Relaxed structures from a DFT study of a Si vacancy near the interface of HfO2 on Si(001)

They can include metastable forms and reference structures, such as a clean host or a free molecule. Learned potentials proposed many of the starting structures, and made any amorphous part.

A periodic cell (H4Hf39O90Si103, charge -3, net moment 1 μB), relaxed in r2SCAN:
236
Lattice="10.8885 0 0 0 10.8885 0 -0.3885 -0.5417 31.6355" pbc="T T T"
O 1.296 9.279 0.145
O 1.18 4.098 0.279
Si 7.616 8.344 0.384
Si 0.159 10.443 0.4
Si 5.34 10.683 0.424
Si 2.407 3.037 0.55
Si 5.82 4.939 0.731
Si 10.867 5.148 0.669
Si 2.373 8.174 0.701
Si 7.426 3.138 0.754
Si 1.235 1.267 1.683
Si 9.312 9.436 1.686
Si 6.518 1.288 1.852
Si 9.293 3.984 1.932
Si 3.967 4.064 1.94
Si 6.682 6.756 1.906
Si 3.911 9.464 1.878
Si 1.131 6.699 1.993
Si 10.708 2.545 3.142
Si 7.999 10.815 3.11
Si 2.535 -0.035 3.183
Si 5.255 8.073 3.229
Si 10.6 8.101 3.202
Si 5.197 2.602 3.29
Si 2.573 5.387 3.288
Si 8.035 5.425 3.3
Si 9.34 1.243 4.549
Si 1.171 3.951 4.541
Si 1.135 9.466 4.527
Si 6.646 9.459 4.532
Si 3.857 1.255 4.642
Si 6.611 4.007 4.581
Si 3.897 6.748 4.642
Si 9.363 6.751 4.669
Si 10.672 -0.098 5.928
Si 7.988 2.618 5.904
Si 10.731 5.337 5.928
Si 2.495 8.102 5.923
Si 7.961 8.102 5.949
Si 5.267 10.783 5.922
Si 2.502 2.619 5.956
Si 5.245 5.354 5.959
Si 1.141 1.253 7.302
Si 6.619 1.264 7.293
Si 3.874 3.98 7.315
Si 9.343 3.981 7.272
Si 1.179 6.702 7.312
Si 6.61 6.728 7.304
Si 3.887 9.431 7.281
Si 9.328 9.435 7.32
Si 2.522 -0.112 8.632
Si 10.686 2.63 8.646
Si 7.983 5.35 8.62
Si 7.965 -0.095 8.673
Si 5.241 2.607 8.66
Si 2.527 5.337 8.684
Si 5.218 8.055 8.652
Si 10.681 8.051 8.663
Si 3.849 1.242 10.019
Si 9.34 1.28 10.013
Si 6.615 4.009 9.989
Si 3.899 6.679 10.047
Si 9.33 6.672 10.032
Si 1.192 9.393 10.015
Si 6.568 9.422 10.02
Si 1.148 3.968 10.05
Si 10.745 -0.076 11.331
Si 7.979 2.667 11.341
Si 5.184 -0.122 11.389
Si 2.513 2.601 11.413
Si 5.245 5.303 11.411
Si 10.69 5.33 11.434
Si 2.521 8.001 11.408
Si 7.904 8.001 11.351
Si 9.338 9.404 12.547
Si 6.518 1.378 12.626
Si 1.183 1.232 12.813
Si 3.896 3.93 12.796
Si 9.311 3.983 12.805
Si 1.232 6.598 12.835
Si 6.575 6.651 12.816
Si 3.839 9.368 12.788
Si 7.925 -0.058 13.731
Si 10.674 8.084 13.944
Si 2.598 -0.089 14.196
Si -0.168 2.648 14.166
Si 5.191 2.565 14.208
Si 7.922 5.292 14.225
Si 5.16 7.973 14.182
Si 2.577 5.151 14.312
Si 6.619 9.552 15.123
Si 9.154 1.246 15.197
Si 9.398 6.735 15.373
Si 1.112 9.388 15.391
Si 3.78 1.339 15.661
Si 6.48 3.998 15.664
Si 3.877 6.597 15.738
Si 1.111 3.831 15.815
Si 8.092 8.361 16.408
Si 10.297 10.592 16.462
Si 5.492 0.039 16.649
Si 1.92 7.574 16.645
Si 7.66 2.27 16.709
Si 0.259 5.846 16.682
O 1.335 2.892 17.17
O 9.186 9.476 17.17
O 6.62 1.1 17.285
Si 5.106 5.175 17.346
O 6.981 7.756 17.383
O 10.504 0.492 17.91
H 8.437 2.774 17.87
O 5.068 9.949 17.945
O 4.15 4.076 18.078
H 2.043 7.984 18.069
O -0.119 5.602 18.242
O 2.135 0.133 18.639
O 5.838 5.931 18.649
Hf 1.049 1.81 18.81
Hf 5.994 8.165 19.068
Hf 9.272 10.316 19.245
O 7.769 9.067 19.438
Hf 3.688 10.267 19.519
O 10.462 2.957 19.627
O 3.889 8.098 19.587
O 8.127 0.972 19.829
O 8.54 6.297 19.88
O 4.361 1.282 20.023
Hf 4.017 3.481 20.011
Hf 10.08 4.982 19.952
O 6.064 3.172 20.117
O 10.178 8.812 20.243
O 2.569 4.925 20.434
O 2.099 2.474 20.471
Hf 6.857 5.117 20.484
O 10.619 0.429 20.644
O 5.508 9.937 20.609
Hf 6.298 1.101 20.732
O 8.515 3.903 20.672
O 6.507 7.393 20.913
O 4.867 5.251 21.097
Hf 3.306 6.809 21.09
Hf 9.321 2.113 21.215
Hf 8.455 7.966 21.205
O 2.608 10.405 21.333
O 0.374 5.313 21.516
O 1.484 7.756 21.592
Hf 0.678 9.659 21.566
O 7.738 9.928 21.893
O 7.459 2.021 22.15
Hf 1.759 3.87 22.101
O 3.946 3.049 22.19
O 9.16 6.352 22.422
O 4.308 7.917 22.352
O -0.153 2.842 22.466
O 6.916 5.024 22.529
O 5.354 0.657 22.614
Hf 3.353 0.958 22.564
Hf 5.797 9.123 22.636
O 10.088 8.702 22.789
O 3.043 5.556 22.925
Hf 0.182 6.764 22.991
Hf 5.005 4.602 23.188
O 7.466 8.011 23.325
O 0.864 -0.375 23.417
O 2.031 2.171 23.421
O 9.227 0.834 23.496
Hf 8.631 9.817 23.764
Hf 6.879 1.575 24.034
Hf 7.856 6.054 24.027
Hf 0.224 1.526 24.051
O 0.882 5.079 24.061
O 3.36 -0.232 24.286
O 5.999 3.288 24.326
O 1.633 7.758 24.351
O 6.693 10.436 24.375
O 5.722 6.038 24.529
O 5.048 8.632 24.731
O 9.954 6.698 24.848
Hf 2.634 6.032 24.931
O 3.658 4.254 25.071
O 8.575 4.447 25.231
Hf 1.679 9.635 25.209
O 0.304 2.911 25.497
O 5.13 1.398 25.559
O 8.836 9.646 25.748
O 0.861 0.509 25.801
O 7.977 1.545 25.812
Hf 10.553 4.85 25.761
Hf 4.833 10.325 25.792
O 7.676 7.053 25.89
Hf 5.697 7.312 26.091
Hf 4.407 3.033 26.394
O 3.68 6.887 26.48
O 1.445 5.69 26.56
Hf 9.435 7.805 26.584
O 0.355 8.802 26.679
O 3.111 9.59 26.709
Hf 7.846 3.313 26.873
O 5.981 4.19 26.902
O 6.242 9.258 27.046
Hf 0.53 1.871 27.34
O 2.549 2.735 27.35
O 9.838 3.421 27.349
Hf 8.028 -0.104 27.355
O 9.942 6.039 27.531
O 9.868 0.534 27.845
O 4.552 0.377 27.932
O 7.162 1.736 28.096
Hf 2.393 6.694 28.122
O 6.131 6.756 28.117
O 8.945 8.932 28.238
O 1.481 0.264 28.553
O 7.874 4.36 28.748
O 3.728 5.303 28.668
Hf -0.028 9.764 28.679
Hf 3.167 9.982 28.739
O 4.77 2.976 28.793
Hf 5.898 4.909 28.894
O 1.671 8.5 28.938
Hf 10.153 4.657 29.028
O 0.58 3.007 29.096
O 6.957 -0.439 29.217
Hf 2.554 3.64 29.176
O 1.258 5.396 29.204
O 4.36 8.437 29.194
Hf 6.348 8.493 29.191
Hf 5.666 1.192 29.306
O 7.462 7.332 30.482
O 10.249 10.252 30.513
O 4.438 -0.049 30.63
O 2.793 2.428 30.749
O 5.379 4.85 30.806
H 7.242 2.264 30.902
O 9.802 5.105 30.922
H 2.637 6.955 31.178
O 6.059 8.981 31.557

A periodic cell (H4Hf39O90Si103), relaxed in HSE06:
236
Lattice="10.8885 0 0 0 10.8885 0 -0.3885 -0.5417 31.6355" pbc="T T T"
O 1.269 9.316 0.181
O 1.141 4.106 0.302
Si 7.596 8.371 0.403
Si 0.13 10.475 0.404
Si 5.32 10.692 0.436
Si 2.379 3.063 0.549
Si 5.792 4.963 0.737
Si 10.842 5.173 0.661
Si 2.341 8.201 0.712
Si 7.394 3.166 0.769
Si 1.199 1.301 1.682
Si 9.283 9.475 1.693
Si 6.481 1.318 1.858
Si 9.259 4.02 1.927
Si 3.931 4.1 1.937
Si 6.647 6.785 1.909
Si 3.876 9.491 1.888
Si 1.096 6.726 1.992
Si 7.96 -0.04 3.115
Si 10.676 2.583 3.139
Si 2.494 0 3.182
Si 5.224 8.106 3.233
Si 10.568 8.135 3.2
Si 5.157 2.642 3.287
Si 2.538 5.421 3.288
Si 7.996 5.453 3.299
Si 9.298 1.288 4.537
Si 1.132 3.99 4.528
Si 1.095 9.504 4.518
Si 6.605 9.498 4.527
Si 3.806 1.303 4.628
Si 6.568 4.045 4.572
Si 3.855 6.789 4.632
Si 9.321 6.79 4.654
Si 5.217 -0.06 5.905
Si 10.63 -0.061 5.92
Si 7.938 2.666 5.898
Si 10.694 5.373 5.914
Si 2.449 8.147 5.916
Si 7.918 8.146 5.943
Si 2.451 2.67 5.958
Si 5.205 5.392 5.955
Si 1.084 1.304 7.291
Si 6.559 1.31 7.269
Si 3.825 4.032 7.311
Si 9.299 4.031 7.251
Si 1.13 6.745 7.291
Si 6.564 6.775 7.29
Si 3.836 9.487 7.259
Si 9.277 9.482 7.31
Si 2.468 -0.057 8.614
Si 5.197 2.658 8.647
Si 10.619 2.674 8.639
Si 7.947 5.401 8.6
Si 5.175 8.124 8.626
Si 10.63 8.088 8.642
Si 7.889 -0.054 8.651
Si 2.474 5.397 8.678
Si 3.808 1.286 9.993
Si 9.236 1.329 9.985
Si 1.088 4.018 10.018
Si 6.581 4.063 9.951
Si 9.277 6.727 10.018
Si 3.85 6.773 10.011
Si 1.126 9.449 9.969
Si 6.515 9.467 10.017
Si 10.613 -0.071 11.257
Si 7.898 2.721 11.345
Si 5.24 5.41 11.323
Si 5.134 -0.071 11.386
Si 2.455 2.643 11.355
Si 10.63 5.372 11.404
Si 2.476 8.114 11.37
Si 7.851 8.051 11.35
Si 6.448 1.415 12.649
Si 3.862 4.055 12.625
Si 9.241 9.46 12.577
Si 1.032 1.263 12.659
Si 1.165 6.713 12.73
Si 9.241 4.039 12.785
Si 6.527 6.713 12.812
Si 3.795 9.448 12.803
Si 7.871 0.017 13.802
Si 10.594 8.089 13.927
Si 2.352 -0.051 14.086
Si 10.677 2.673 14.069
Si 5.12 2.765 14.11
Si 2.596 5.337 14.087
Si 7.87 5.333 14.225
Si 5.116 8.029 14.188
Si 9.191 1.278 15.248
Si 6.545 9.606 15.17
Si 3.388 1.689 15.331
Si 1.476 3.71 15.388
Si 9.442 6.662 15.389
Si 1.052 9.33 15.39
Si 6.457 3.991 15.667
Si 3.892 6.571 15.703
Si 8.091 8.334 16.398
Si 10.305 10.571 16.506
O 4.091 0.875 16.613
Si 0.415 5.618 16.616
Si 1.937 7.494 16.599
Si 7.648 2.267 16.73
Si 5.482 0.009 16.859
O 9.144 9.49 17.173
O 6.637 1.079 17.325
O 6.98 7.68 17.326
Si 5.072 5.064 17.361
H 8.368 2.826 17.901
O 10.615 0.405 17.964
H 2.044 7.894 18.024
O 5.102 9.838 18.046
O 4.124 3.977 18.11
O 0.008 5.31 18.141
O 5.864 5.819 18.609
Hf 6.022 7.984 19.05
Hf 9.209 10.233 19.263
O 7.758 8.975 19.414
Hf 0.918 1.34 19.494
O 1.749 10.33 19.5
O 3.96 7.946 19.598
O 10.578 2.854 19.665
Hf 3.761 10.067 19.721
O 8.133 0.914 19.926
O 4.392 1.155 19.864
Hf 10.176 4.882 19.933
O 8.67 6.198 19.861
Hf 4.058 3.339 20.092
O 6.09 3.069 20.151
O 10.175 8.832 20.275
O 2.575 4.713 20.502
Hf 6.923 5.028 20.514
O 8.593 3.831 20.693
O 5.537 9.822 20.685
O 10.583 0.446 20.77
Hf 6.272 1.012 20.79
O 2.174 2.174 20.784
O 6.603 7.185 20.82
O 4.903 5.132 21.086
Hf 3.398 6.668 21.146
Hf 8.478 7.893 21.212
Hf 9.24 2.064 21.394
O 0.398 5.294 21.524
Hf 0.907 9.572 21.49
O 1.568 7.675 21.584
O 2.955 10.185 21.626
O 7.741 9.864 21.889
O 7.385 1.98 22.232
Hf 1.771 3.86 22.238
O 4.041 2.954 22.254
O 4.46 7.75 22.35
O 9.183 6.349 22.439
O -0.134 2.827 22.497
O 6.955 4.934 22.554
O 5.319 0.553 22.662
Hf 3.307 0.91 22.766
O 10.214 8.719 22.799
Hf 5.8 9.125 22.752
O 3.094 5.499 22.947
Hf 0.205 6.759 23.007
Hf 5.046 4.546 23.233
O 1.069 -0.282 23.3
O 7.497 7.981 23.299
O 9.293 0.797 23.397
O 2.066 2.256 23.588
Hf 8.69 9.782 23.734
Hf 0.26 1.503 24.073
Hf 6.838 1.516 24.136
O 0.924 5.062 24.061
Hf 7.89 6.022 24.052
O 1.669 7.754 24.346
O 6.761 10.383 24.39
O 3.364 -0.206 24.484
O 5.96 3.245 24.452
O 5.786 6.011 24.537
O 5.05 8.626 24.771
O 9.99 6.666 24.852
Hf 2.665 6.033 24.962
O 3.696 4.274 25.087
O 8.607 4.427 25.25
Hf 1.696 9.608 25.261
O 0.314 2.882 25.528
O 5.209 1.324 25.643
O 8.905 9.623 25.723
O 0.797 0.445 25.788
O 8.049 1.528 25.795
Hf -0.303 4.824 25.78
O 7.716 7.047 25.88
Hf 4.819 10.278 25.922
Hf 5.741 7.275 26.109
Hf 4.47 3.03 26.375
O 3.72 6.872 26.491
O 1.477 5.697 26.566
Hf 9.475 7.785 26.587
O 0.393 8.76 26.717
O 3.09 9.532 26.782
Hf 7.885 3.294 26.901
O 6.019 4.18 26.93
O 6.275 9.204 27.07
Hf 8.076 -0.137 27.345
O 2.597 2.703 27.335
Hf 0.559 1.847 27.355
O 9.868 3.412 27.37
O 9.97 6.011 27.529
O 9.889 0.519 27.863
O 4.563 0.302 27.972
O 7.174 1.69 28.063
Hf 2.438 6.693 28.143
O 6.171 6.731 28.126
O 8.975 8.922 28.224
O 1.491 0.241 28.56
O 3.764 5.279 28.654
Hf -0.017 9.746 28.702
O 4.805 2.939 28.802
O 7.895 4.321 28.764
Hf 3.161 9.953 28.822
Hf 5.925 4.885 28.911
Hf 10.203 4.649 29.035
O 1.675 8.483 28.997
O 0.625 2.998 29.082
O 6.98 -0.468 29.218
Hf 2.6 3.62 29.156
O 1.304 5.38 29.203
O 4.359 8.388 29.199
Hf 6.347 8.473 29.193
Hf 5.704 1.155 29.3
O 7.453 7.352 30.514
O 10.231 10.268 30.52
O 4.422 -0.068 30.636
O 2.784 2.447 30.77
O 5.366 4.849 30.815
H 7.22 2.284 30.924
O 9.806 5.131 30.912
H 2.61 6.982 31.197
O 6.042 8.998 31.598

A periodic cell (H4Hf39O90Si103, charge -1, net moment 1 μB), relaxed in HSE06:
236
Lattice="10.8885 0 0 0 10.8885 0 -0.3885 -0.5417 31.6355" pbc="T T T"
O 6.454 9.587 0.052
O 1.266 9.326 0.187
O 1.118 4.119 0.344
Si 7.591 8.404 0.443
Si 0.124 10.485 0.398
Si 5.331 10.735 0.462
Si 2.357 3.078 0.594
Si 5.785 4.983 0.737
Si 10.815 5.192 0.664
Si 2.337 8.222 0.741
Si 7.378 3.184 0.808
Si 1.17 1.316 1.71
Si 9.278 9.504 1.723
Si 6.459 1.352 1.914
Si 6.62 6.809 1.928
Si 3.863 9.532 1.905
Si 3.917 4.132 1.962
Si 9.235 4.054 1.957
Si 1.066 6.752 2.005
Si 2.47 0.022 3.214
Si 7.943 -0.013 3.151
Si 10.644 2.61 3.167
Si 10.549 8.16 3.233
Si 5.128 2.676 3.332
Si 2.508 5.449 3.309
Si 7.962 5.481 3.331
Si 5.195 8.135 3.256
Si 9.265 1.322 4.575
Si 1.096 4.024 4.556
Si 6.535 4.08 4.617
Si 1.066 9.531 4.556
Si 6.574 9.525 4.558
Si 3.771 1.334 4.672
Si 3.818 6.823 4.658
Si 9.284 6.823 4.688
Si 5.186 -0.037 5.95
Si 7.9 2.694 5.943
Si 10.594 -0.03 5.955
Si 2.404 2.705 5.994
Si 5.162 5.428 5.992
Si 10.652 5.404 5.954
Si 2.414 8.175 5.957
Si 7.878 8.176 5.982
Si 1.031 1.344 7.332
Si 6.523 1.341 7.322
Si 3.775 4.069 7.346
Si 9.252 4.064 7.299
Si 1.087 6.78 7.336
Si 6.515 6.813 7.332
Si 3.795 9.512 7.309
Si 9.232 9.521 7.348
Si 2.426 -0.01 8.646
Si 7.885 5.431 8.644
Si 7.856 -0.02 8.714
Si 5.136 2.687 8.684
Si 10.56 2.703 8.697
Si 2.426 5.427 8.727
Si 5.122 8.142 8.69
Si 10.584 8.135 8.682
Si 3.751 1.324 10.049
Si 6.498 4.097 9.992
Si 9.221 6.766 10.043
Si 1.075 9.518 10
Si 9.181 1.371 10.077
Si 1.043 4.041 10.065
Si 3.795 6.786 10.09
Si 6.454 9.512 10.065
Si 10.615 0.003 11.348
Si 5.072 -0.027 11.448
Si 2.407 2.68 11.431
Si 7.766 2.745 11.405
Si 5.154 5.383 11.425
Si 10.572 5.404 11.418
Si 7.789 8.084 11.375
Si 2.418 8.187 11.394
Si 9.186 9.513 12.571
Si 1.104 6.774 12.712
Si 1.057 1.314 12.81
Si 6.295 1.481 12.778
Si 3.797 4.009 12.796
Si 9.148 4.078 12.769
Si 6.464 6.737 12.836
Si 3.732 9.496 12.863
Si 7.806 0.071 13.783
Si 10.516 8.126 13.901
Si 10.552 2.726 14.077
Si 2.531 5.447 14.099
Si 7.798 5.355 14.232
Si 5.052 8.054 14.204
Si 2.388 -0.01 14.277
Si 4.895 2.668 14.422
Si 6.49 9.646 15.128
Si 9.095 1.321 15.258
Si 1.046 4.151 15.317
Si 0.974 9.354 15.344
Si 9.296 6.782 15.363
Si 6.403 4.025 15.68
Si 3.826 6.636 15.751
Si 3.454 1.199 16.082
Si 7.993 8.419 16.372
Si 10.243 10.594 16.441
Si 0.221 5.902 16.606
Si 1.872 7.614 16.623
Si 5.412 0.019 16.796
Si 7.571 2.301 16.758
O 9.087 9.524 17.122
O 6.523 1.133 17.309
O 6.917 7.736 17.317
O 2.433 1.528 17.355
Si 5.099 5.13 17.368
O 10.601 0.378 17.896
H 8.313 2.825 17.928
H 1.982 8.045 18.038
O 5.071 9.854 18.015
O 4.182 4.01 18.09
O -0.039 5.458 18.125
O 5.909 5.854 18.621
Hf 1.198 1.376 19.078
Hf 6.066 8.024 19.094
Hf 9.324 10.209 19.234
O 7.847 8.939 19.417
O 1.802 10.323 19.443
O -0.169 2.824 19.539
O 3.987 7.94 19.596
Hf 3.794 10.064 19.702
O 8.176 0.867 19.788
O 4.463 1.129 19.857
Hf 10.243 4.852 19.877
O 8.718 6.178 19.873
Hf 4.096 3.322 20.035
O 6.137 3.049 20.125
O 10.262 8.754 20.229
O 8.647 3.778 20.51
O 2.631 4.727 20.453
Hf 6.975 5.02 20.469
O -0.237 0.402 20.62
O 2.232 2.202 20.622
O 5.599 9.781 20.645
Hf 6.366 1.002 20.718
O 6.657 7.191 20.845
O 4.957 5.111 21.065
Hf 3.422 6.648 21.127
Hf 9.398 2.031 21.161
Hf 8.567 7.862 21.185
Hf 0.922 9.604 21.424
O 0.448 5.248 21.492
O 1.611 7.676 21.57
O 2.971 10.223 21.605
O 7.804 9.828 21.891
O 7.571 1.918 22.105
Hf 1.815 3.788 22.145
O 4.06 2.94 22.205
O 4.491 7.73 22.333
O -0.095 2.745 22.432
O 9.246 6.299 22.436
O 7.031 4.931 22.492
O 5.441 0.574 22.608
Hf 3.43 0.911 22.728
O 10.223 8.66 22.745
Hf 5.873 9.06 22.703
O 3.132 5.439 22.922
Hf 0.267 6.724 22.973
Hf 5.126 4.494 23.183
O 1.025 -0.389 23.321
O 7.54 7.934 23.312
O 9.281 0.744 23.526
O 2.096 2.18 23.507
Hf 8.742 9.709 23.733
Hf 0.287 1.439 24.035
Hf 7.005 1.475 24.009
O 0.953 5.006 24.037
Hf 7.939 5.979 24.023
O 6.162 3.201 24.273
O 1.721 7.678 24.347
O 3.421 -0.254 24.415
O 6.771 10.352 24.383
O 5.815 5.957 24.509
O 5.094 8.576 24.738
O 10.029 6.629 24.84
Hf 2.707 5.93 24.92
O 3.77 4.169 25.075
O 8.639 4.381 25.225
Hf 1.746 9.561 25.207
O 0.333 2.821 25.495
O 5.209 1.354 25.564
Hf -0.281 4.767 25.744
O 8.916 9.563 25.728
O 0.876 0.41 25.776
O 8.048 1.463 25.822
Hf 4.916 10.275 25.828
O 7.74 6.981 25.881
Hf 5.759 7.231 26.072
Hf 4.428 2.938 26.437
O 1.507 5.591 26.536
O 3.739 6.799 26.468
Hf 9.503 7.734 26.569
O 0.429 8.717 26.692
O 3.174 9.491 26.718
Hf 7.881 3.244 26.855
O 6.006 4.1 26.91
O 6.315 9.177 27.04
Hf 8.099 -0.167 27.33
Hf 0.563 1.795 27.329
O 9.871 3.352 27.341
O 2.573 2.653 27.363
O 10.008 5.958 27.511
O 9.927 0.45 27.845
O 4.605 0.309 27.915
O 7.222 1.674 28.09
Hf 2.409 6.607 28.086
O 6.167 6.686 28.111
O 9.008 8.856 28.227
O 1.523 0.186 28.549
O 7.903 4.302 28.732
O 3.748 5.231 28.652
Hf 0.018 9.69 28.69
Hf 3.207 9.905 28.713
O 4.795 2.902 28.818
Hf 5.92 4.839 28.885
O 1.734 8.421 28.947
Hf 10.17 4.589 29.012
O 0.6 2.942 29.085
O 7.013 -0.499 29.201
Hf 2.564 3.582 29.181
O 1.288 5.325 29.198
Hf 6.419 8.44 29.153
Hf 5.726 1.12 29.288
O 4.459 8.449 29.254
O 10.245 10.251 30.504
O 7.461 7.376 30.561
O 4.486 -0.006 30.663
O 2.756 2.454 30.816
O 5.393 4.84 30.806
O 9.794 5.105 30.896
H 7.216 2.283 30.971
H 2.613 6.988 31.238

A periodic cell (H4Hf39O90Si103, charge -1, net moment 1 μB), relaxed in HSE06:
236
Lattice="10.8885 0 0 0 10.8885 0 -0.3885 -0.5417 31.6355" pbc="T T T"
O 1.277 9.308 0.179
O 1.148 4.101 0.301
Si 7.604 8.369 0.401
Si 0.139 10.469 0.401
Si 5.33 10.692 0.434
Si 2.386 3.058 0.549
Si 5.799 4.96 0.737
Si 10.849 5.168 0.661
Si 2.35 8.196 0.714
Si 7.401 3.161 0.77
Si 1.208 1.295 1.683
Si 9.291 9.47 1.693
Si 6.49 1.313 1.861
Si 9.267 4.014 1.929
Si 3.939 4.094 1.939
Si 6.655 6.781 1.909
Si 3.887 9.486 1.886
Si 1.104 6.72 1.993
Si 7.969 -0.045 3.119
Si 10.683 2.578 3.142
Si 2.503 -0.008 3.183
Si 5.232 8.101 3.236
Si 10.577 8.13 3.203
Si 5.166 2.635 3.29
Si 2.545 5.414 3.292
Si 8.004 5.448 3.301
Si 9.306 1.282 4.543
Si 1.139 3.984 4.535
Si 1.104 9.497 4.522
Si 6.613 9.491 4.533
Si 3.816 1.294 4.631
Si 6.576 4.039 4.576
Si 3.863 6.782 4.636
Si 9.329 6.783 4.657
Si 5.226 -0.068 5.913
Si 10.64 -0.068 5.925
Si 7.946 2.659 5.905
Si 10.699 5.368 5.922
Si 2.457 8.14 5.923
Si 7.926 8.138 5.949
Si 2.461 2.659 5.96
Si 5.213 5.384 5.961
Si 1.097 1.294 7.297
Si 6.568 1.302 7.279
Si 3.834 4.018 7.313
Si 9.306 4.023 7.262
Si 1.138 6.739 7.3
Si 6.574 6.765 7.296
Si 3.845 9.476 7.269
Si 9.287 9.474 7.316
Si 2.479 -0.067 8.626
Si 10.634 2.666 8.643
Si 7.951 5.391 8.615
Si 5.183 8.109 8.635
Si 7.902 -0.062 8.66
Si 5.203 2.648 8.657
Si 2.482 5.381 8.678
Si 10.639 8.085 8.655
Si 3.815 1.278 10.01
Si 9.25 1.327 9.989
Si 1.096 4.012 10.028
Si 6.578 4.056 9.968
Si 9.284 6.72 10.029
Si 3.855 6.75 10.014
Si 1.134 9.446 9.986
Si 6.521 9.46 10.021
Si 10.631 -0.059 11.276
Si 7.913 2.717 11.345
Si 5.144 -0.084 11.395
Si 2.463 2.639 11.372
Si 5.227 5.39 11.352
Si 10.64 5.367 11.415
Si 7.855 8.043 11.356
Si 2.479 8.082 11.368
Si 6.48 1.399 12.645
Si 9.264 9.445 12.572
Si 1.051 1.273 12.692
Si 3.86 4.027 12.674
Si 9.259 4.024 12.793
Si 1.193 6.68 12.753
Si 6.535 6.697 12.821
Si 3.803 9.406 12.79
Si 7.897 0.005 13.792
Si 10.614 8.083 13.913
Si 2.401 -0.066 14.066
Si 5.126 2.7 14.117
Si 10.703 2.703 14.1
Si 2.568 5.287 14.142
Si 7.883 5.328 14.226
Si 5.117 8.008 14.193
Si 9.199 1.289 15.232
Si 6.532 9.62 15.151
Si 3.398 1.641 15.353
Si 9.408 6.722 15.381
Si 1.066 9.344 15.364
Si 1.403 3.76 15.53
Si 6.455 3.974 15.649
Si 3.871 6.566 15.714
Si 8.072 8.373 16.36
Si 10.314 10.582 16.477
O 4.112 0.804 16.628
Si 0.335 5.698 16.577
Si 1.911 7.518 16.596
Si 7.657 2.261 16.718
Si 5.516 -0.014 16.861
O 9.139 9.515 17.156
O 6.66 1.068 17.336
Si 5.083 5.068 17.344
O 7.007 7.682 17.325
O 10.629 0.407 17.948
H 8.383 2.823 17.886
H 2.052 7.954 18.011
O 4.151 3.979 18.121
O -0.036 5.378 18.128
O 5.154 9.82 18.07
O 5.883 5.818 18.605
Hf 6.039 7.982 19.027
Hf 9.22 10.24 19.232
O 7.763 8.987 19.421
Hf 0.931 1.356 19.452
O 1.765 10.347 19.498
O 3.972 7.951 19.599
O 10.595 2.871 19.669
Hf 3.777 10.071 19.706
O 8.145 0.915 19.919
O 4.402 1.16 19.867
Hf 10.184 4.904 19.903
O 8.669 6.219 19.875
Hf 4.066 3.343 20.074
O 6.096 3.074 20.161
O 10.18 8.848 20.266
O 2.581 4.722 20.493
Hf 6.925 5.043 20.497
O 10.598 0.465 20.744
O 8.594 3.843 20.658
O 5.532 9.838 20.705
Hf 6.287 1.016 20.785
O 2.181 2.179 20.772
O 6.603 7.201 20.823
O 4.907 5.143 21.081
Hf 3.402 6.676 21.132
Hf 8.48 7.906 21.201
Hf 9.255 2.084 21.361
O 0.403 5.307 21.511
Hf 0.914 9.592 21.47
O 1.571 7.69 21.577
O 2.963 10.195 21.619
O 7.729 9.88 21.9
O 7.407 1.991 22.222
Hf 1.772 3.866 22.217
O 4.042 2.967 22.251
O 9.188 6.359 22.442
O 4.457 7.75 22.352
O -0.134 2.836 22.494
O 6.962 4.944 22.546
O 5.332 0.582 22.666
Hf 3.318 0.928 22.742
Hf 5.799 9.126 22.743
O 10.211 8.728 22.79
O 3.095 5.503 22.94
Hf 0.209 6.77 22.992
Hf 5.051 4.553 23.219
O 1.068 -0.281 23.295
O 7.497 7.987 23.302
O 9.297 0.797 23.401
O 2.068 2.26 23.575
Hf 8.691 9.786 23.727
Hf 7.893 6.03 24.041
Hf 0.263 1.507 24.06
Hf 6.847 1.525 24.118
O 0.925 5.072 24.054
O 1.675 7.761 24.342
O 5.972 3.253 24.441
O 6.753 10.393 24.401
O 3.374 -0.198 24.469
O 5.787 6.015 24.534
O 9.996 6.674 24.849
O 5.049 8.625 24.77
Hf 2.668 6.037 24.947
O 3.699 4.278 25.08
O 8.611 4.433 25.245
Hf 1.708 9.619 25.242
O 0.317 2.887 25.519
O 5.211 1.337 25.637
O 8.904 9.626 25.721
O 0.807 0.452 25.781
O 8.05 1.532 25.793
Hf -0.3 4.83 25.77
O 7.719 7.048 25.88
Hf 4.834 10.288 25.905
Hf 5.743 7.278 26.104
Hf 4.471 3.036 26.367
O 3.722 6.87 26.486
O 1.48 5.697 26.557
Hf 9.48 7.79 26.578
O 0.398 8.769 26.708
O 3.102 9.538 26.769
Hf 7.887 3.297 26.891
O 6.022 4.183 26.927
O 6.281 9.208 27.068
Hf 8.08 -0.133 27.338
Hf 0.562 1.851 27.344
O 2.601 2.707 27.331
O 9.871 3.413 27.363
O 9.977 6.016 27.526
O 9.895 0.521 27.856
O 4.573 0.307 27.964
O 7.182 1.696 28.062
Hf 2.437 6.689 28.132
O 6.171 6.732 28.125
O 8.982 8.924 28.22
O 1.499 0.243 28.552
O 3.766 5.28 28.653
Hf -0.008 9.748 28.691
O 4.809 2.942 28.803
O 7.901 4.326 28.759
Hf 3.171 9.954 28.802
Hf 5.929 4.886 28.908
Hf 10.203 4.649 29.028
O 1.685 8.481 28.984
O 0.627 2.998 29.076
O 6.989 -0.463 29.214
Hf 2.602 3.619 29.153
O 1.306 5.378 29.198
O 4.373 8.4 29.203
Hf 6.358 8.477 29.189
Hf 5.709 1.158 29.297
O 7.462 7.352 30.511
O 10.246 10.261 30.514
O 4.435 -0.06 30.635
O 2.787 2.446 30.767
O 5.375 4.848 30.814
H 7.226 2.281 30.923
O 9.814 5.124 30.909
H 2.615 6.975 31.197
O 6.053 8.998 31.594
